Relaxed point defects in Al4AsP3 (P63mc)

Each is one defect in a periodic cell, named by the atoms that it adds and removes. Nearby atoms may have rearranged, and its site needn't be the most stable one. Unless it was free, the lattice is the bulk crystal's, which may come from another functional.

Si in place of one P atom (Al24As6P17Si, charge +1, atomic moments summing to 0.9 μB), relaxed in r2SCAN:
48
Lattice="7.8031 0 -6.4078 -3.9016 6.7577 -6.4078 3.9016 6.7577 6.4078" pbc="T T T"
Al 2 5.629 -9.609
Al 5.805 5.665 -9.585
Al 3.889 8.958 -9.61
P 1.973 5.584 -7.235
P 5.849 5.641 -7.208
P 3.92 9.004 -7.219
Al 2.016 7.809 -6.505
Al 5.902 1.1 -6.395
Al 3.925 4.524 -6.397
Al -1.996 7.855 -6.386
Al 5.824 7.859 -6.391
Al 7.806 11.32 -6.388
P 5.861 1.087 -4.013
As -0.019 4.515 -4.024
P 3.939 4.462 -4.012
As 7.806 4.503 -4.013
P -1.984 7.878 -4.007
Si 1.887 7.908 -4.003
P 5.856 7.864 -4.013
As 3.876 11.253 -4.023
P 7.805 11.268 -4.014
Al 3.917 2.213 -3.265
Al 7.811 9.019 -3.262
Al 2.039 5.557 -3.197
Al 5.823 5.643 -3.185
Al -0.08 9.1 -3.233
Al 3.993 8.992 -3.14
P 0.007 2.247 -0.807
As 3.898 2.254 -0.783
P 1.968 5.642 -0.813
P 5.855 5.639 -0.804
P 9.768 5.642 -0.803
As -0.004 9.028 -0.785
P 3.912 8.991 -0.778
As 7.817 8.998 -0.813
P 1.943 12.398 -0.806
Al 0.002 4.505 -0.068
Al 7.811 4.507 -0.072
Al 3.893 11.264 -0.071
Al 3.915 4.564 0.02
Al 1.98 7.863 0.017
Al 5.839 7.853 0.025
P 3.864 4.573 2.396
P 1.95 7.898 2.395
P 5.839 7.878 2.409
Al 1.968 5.685 3.228
Al 5.796 5.659 3.226
Al 3.901 8.966 3.224

Si in place of one P atom (Al24As6P17Si, charge +3), relaxed in r2SCAN:
48
Lattice="7.8031 0 -6.4078 -3.9016 6.7577 -6.4078 3.9016 6.7577 6.4078" pbc="T T T"
Al 5.729 5.66 -9.581
P 1.92 5.543 -7.331
P 3.977 9.057 -7.331
P 5.812 5.64 -7.223
Al 2.222 7.722 -6.592
Al 3.865 4.541 -6.479
Al 5.813 7.869 -6.497
Al 7.743 4.502 -6.449
Al -0.022 4.564 -6.433
Al 7.791 11.335 -6.413
Si 3.399 7.031 -4.415
P 3.837 4.65 -4.059
P 5.656 7.813 -4.089
P -2.046 7.859 -4.054
P 5.776 1.12 -4.038
As 7.755 4.523 -4.021
As -0.038 4.603 -3.986
As 3.762 11.18 -4.04
P 7.722 11.284 -4.047
Al 7.722 2.215 -3.269
Al 5.781 12.379 -3.277
Al -0.053 2.27 -3.152
Al 9.702 5.721 -3.157
Al 7.769 9.096 -3.21
Al 3.863 2.175 -3.135
Al 5.824 5.62 -3.116
Al -0.5 9.283 -3.103
Al 1.916 5.545 -2.933
Al 3.961 9.057 -2.92
P 0.003 2.262 -0.791
P 9.739 5.642 -0.793
P 5.825 5.663 -0.764
As 0.038 9.013 -0.805
As 7.787 8.989 -0.797
P 1.932 12.413 -0.779
As 4.024 2.212 -0.675
P 1.956 5.61 -0.655
P 3.917 9.021 -0.632
Al 7.781 4.504 -0.085
Al 1.928 1.126 -0.018
Al 9.794 7.864 -0.007
Al 3.932 4.53 0.061
Al 1.995 7.855 0.06
Al 5.843 7.863 0.098
P 3.835 4.61 2.423
P 1.864 7.944 2.417
P 5.794 7.919 2.467
Al 5.772 5.68 3.28

Si in place of one P atom (Al24As6P17Si, charge +2, atomic moments summing to 1.4 μB), relaxed in r2SCAN:
48
Lattice="7.8031 0 -6.4078 -3.9016 6.7577 -6.4078 3.9016 6.7577 6.4078" pbc="T T T"
Al 2.008 5.641 -9.592
Al 5.798 5.632 -9.571
Al 3.886 8.958 -9.601
P 1.968 5.618 -7.206
P 5.849 5.627 -7.199
P 3.941 9.016 -7.211
Al 1.991 7.876 -6.546
Al 5.904 1.101 -6.39
Al 3.914 4.54 -6.385
Al -2.005 7.844 -6.4
Al 5.83 7.837 -6.392
P 5.856 1.099 -4.009
As -0.023 4.507 -4.012
P 3.918 4.509 -4
As 7.811 4.496 -3.996
P -2.009 7.834 -4.021
Si 1.967 7.898 -4.005
P 5.89 7.854 -4.016
As 3.893 11.25 -4.016
P 7.801 11.255 -4.012
Al 3.905 2.229 -3.278
Al 5.834 5.643 -3.167
Al 7.833 9.011 -3.24
Al -0.17 9.071 -3.234
Al 1.994 5.511 -3.099
Al 4.06 9.001 -3.123
P 0.005 2.248 -0.8
As 3.868 2.272 -0.804
P 1.961 5.64 -0.754
P 5.866 5.642 -0.792
P 9.781 5.639 -0.8
As 0.016 9.013 -0.808
P 3.929 8.999 -0.767
As 7.819 9.007 -0.796
P 1.952 12.39 -0.804
Al 7.825 4.516 -0.065
Al 3.901 11.27 -0.059
Al -0.009 4.492 -0.042
Al 3.93 4.564 0.019
Al 2.007 7.867 0.04
Al 5.847 7.854 0.035
Al 0.016 11.319 0.018
P 3.898 4.531 2.391
P 1.968 7.882 2.406
P 5.841 7.87 2.414
Al 1.982 5.664 3.237
Al 5.817 5.653 3.235
Al 3.912 8.955 3.237

Si in place of one P atom (Al48As12P35Si, charge -1), relaxed in r2SCAN:
96
Lattice="0 0 12.8157 11.7047 6.7577 0 0 13.5154 0" pbc="T T T"
Al 1.922 1.114 0.026
Al 3.897 4.535 0.031
Al 1.988 7.862 0.024
Al 5.812 7.856 0.028
Al 9.793 7.861 0.028
Al 0.006 11.31 0.027
Al 7.787 11.312 0.027
Al 5.895 14.616 0.008
Al 9.701 14.629 0.031
P 1.914 1.133 2.406
P 3.877 4.536 2.41
As 7.827 4.518 2.404
P 1.959 7.882 2.403
P 5.845 7.871 2.409
P 9.764 7.878 2.407
As 3.904 11.237 2.408
P 7.807 11.243 2.406
P 0.008 11.278 2.408
As 11.7 11.267 2.406
Si 5.86 14.638 2.398
P 9.77 14.647 2.41
Al 3.897 2.258 3.147
Al 0.011 9.013 3.143
Al 7.809 9 3.144
Al 5.817 5.638 3.213
Al 1.984 5.667 3.223
Al 9.802 5.662 3.223
Al 3.899 8.955 3.221
Al 11.695 8.968 3.223
Al 1.929 12.422 3.213
Al 5.901 12.409 3.233
Al 9.702 12.418 3.214
Al 7.809 15.722 3.234
As 3.885 2.266 5.62
P 1.957 5.641 5.61
P 5.842 5.631 5.603
P 9.771 5.641 5.611
As 0.005 9.013 5.606
P 3.903 8.993 5.609
As 7.806 9.002 5.607
P 11.698 9.002 5.611
P 1.949 12.396 5.603
P 5.862 12.372 5.629
P 9.741 12.398 5.604
P 7.825 15.767 5.629
Al 1.91 1.107 6.43
Al 3.897 4.55 6.437
Al 1.988 7.862 6.432
Al 5.812 7.853 6.428
Al 9.792 7.861 6.438
Al 0.008 11.311 6.428
Al 3.903 11.257 6.358
Al 7.802 11.303 6.431
Al 11.698 11.266 6.35
Al 5.89 14.62 6.399
Al 9.718 14.622 6.438
Al 7.806 18.021 6.352
P 1.934 1.116 8.809
As 0.002 4.505 8.811
P 3.904 4.527 8.816
As 7.805 4.516 8.805
P 1.962 7.879 8.816
P 5.844 7.879 8.814
P 9.765 7.879 8.823
P 0.002 11.274 8.814
As 3.893 11.259 8.812
P 7.814 11.269 8.809
P 5.863 14.637 8.791
P 9.754 14.631 8.816
Al 3.899 2.256 9.541
Al 0.005 2.209 9.641
Al 1.992 5.655 9.64
Al 5.819 5.655 9.644
Al 0.003 9.012 9.563
Al 3.905 8.965 9.639
Al 7.805 9.012 9.563
Al 1.913 12.414 9.643
Al 5.895 12.407 9.615
Al 9.718 12.41 9.644
Al 7.809 15.728 9.615
Al 9.796 19.168 9.641
As 3.9 2.257 11.979
P 1.96 5.637 12.019
P 5.842 5.632 12.023
As 0 9.011 12.017
P 3.903 8.998 12.018
As 7.805 9.008 12.018
P 11.703 9.003 12.021
P 1.949 12.397 12.023
P 5.861 12.385 11.978
P 9.74 12.399 12.023
P 7.812 15.761 11.978
P 9.767 19.152 12.021
Al 3.915 11.266 12.769
Al 11.699 11.267 12.766
Al 7.804 18.006 12.766

Si in place of one P atom (Al48As12P35Si, atomic moments summing to 0.4 μB), relaxed in r2SCAN:
96
Lattice="0 0 12.8157 11.7047 6.7577 0 0 13.5154 0" pbc="T T T"
Al 1.903 1.113 0.013
Al 3.888 4.547 0.017
Al 1.991 7.874 0.019
Al 5.809 7.86 0.02
Al 9.78 7.864 0.016
Al 7.791 11.323 0.015
Al 9.711 14.627 0.01
Al 11.701 18.068 0.018
P 1.884 1.117 2.396
As 0.007 4.494 2.397
P 3.879 4.517 2.402
P 1.981 7.897 2.401
P 5.841 7.866 2.403
P 9.736 7.856 2.398
P 0.003 11.27 2.399
As 3.932 11.301 2.402
P 7.82 11.264 2.402
P 9.799 14.62 2.393
Si 5.826 14.673 2.353
As 7.782 17.967 2.392
Al 0.027 9.013 3.147
Al 7.798 8.995 3.149
Al 3.822 2.246 3.167
Al 5.804 5.628 3.222
Al 1.987 5.667 3.222
Al 3.919 8.977 3.227
Al 11.67 8.954 3.224
Al 1.911 12.418 3.223
Al 9.736 12.401 3.222
Al 9.782 19.142 3.217
Al 5.947 12.38 3.309
Al 7.879 15.653 3.265
As 3.87 2.259 5.624
P 1.952 5.647 5.603
P 5.836 5.636 5.601
P 9.759 5.636 5.596
As 0.003 9.015 5.601
P 3.902 9.004 5.605
As 7.797 9.01 5.604
P 11.689 8.999 5.605
P 1.936 12.396 5.603
P 9.748 12.394 5.603
P 7.818 15.755 5.633
P 5.865 12.384 5.658
Al 7.798 4.512 6.346
Al 11.702 11.261 6.35
Al 1.888 1.102 6.437
Al 3.888 4.558 6.426
Al 1.987 7.867 6.428
Al 5.808 7.859 6.429
Al 9.782 7.858 6.428
Al 3.886 11.261 6.358
Al 7.817 11.302 6.444
Al 5.878 14.634 6.42
Al 9.725 14.613 6.436
Al 11.698 18.068 6.426
P 1.923 1.114 8.811
As 0.002 4.505 8.807
P 3.895 4.531 8.8
As 7.799 4.517 8.797
P 1.964 7.885 8.809
P 5.838 7.88 8.81
P 9.755 7.878 8.809
As 3.893 11.264 8.808
P 7.813 11.27 8.816
P 5.854 14.646 8.799
P 9.759 14.631 8.807
P 11.701 18.033 8.808
Al 3.882 2.264 9.525
Al 1.988 5.662 9.634
Al 5.809 5.656 9.633
Al 9.792 5.655 9.632
Al 0.007 9.015 9.553
Al 3.903 8.97 9.638
Al 7.8 9.009 9.557
Al 11.695 8.966 9.633
Al 1.907 12.411 9.638
Al 5.894 12.414 9.607
Al 9.722 12.412 9.636
Al 7.813 15.73 9.593
As 3.876 2.268 11.965
P 5.837 5.634 12.015
P 9.758 5.639 12.015
P 1.955 5.65 12.015
As 0.002 9.016 12.007
P 3.906 9.012 12.021
As 7.794 9.02 12.013
P 11.692 9.006 12.014
P 1.941 12.399 12.019
P 5.863 12.403 11.981
P 9.741 12.4 12.016
P 7.823 15.769 11.959
Al 7.797 18.009 12.748
Al 3.912 11.283 12.755
Al 11.7 11.268 12.757
Al 5.891 14.656 12.758
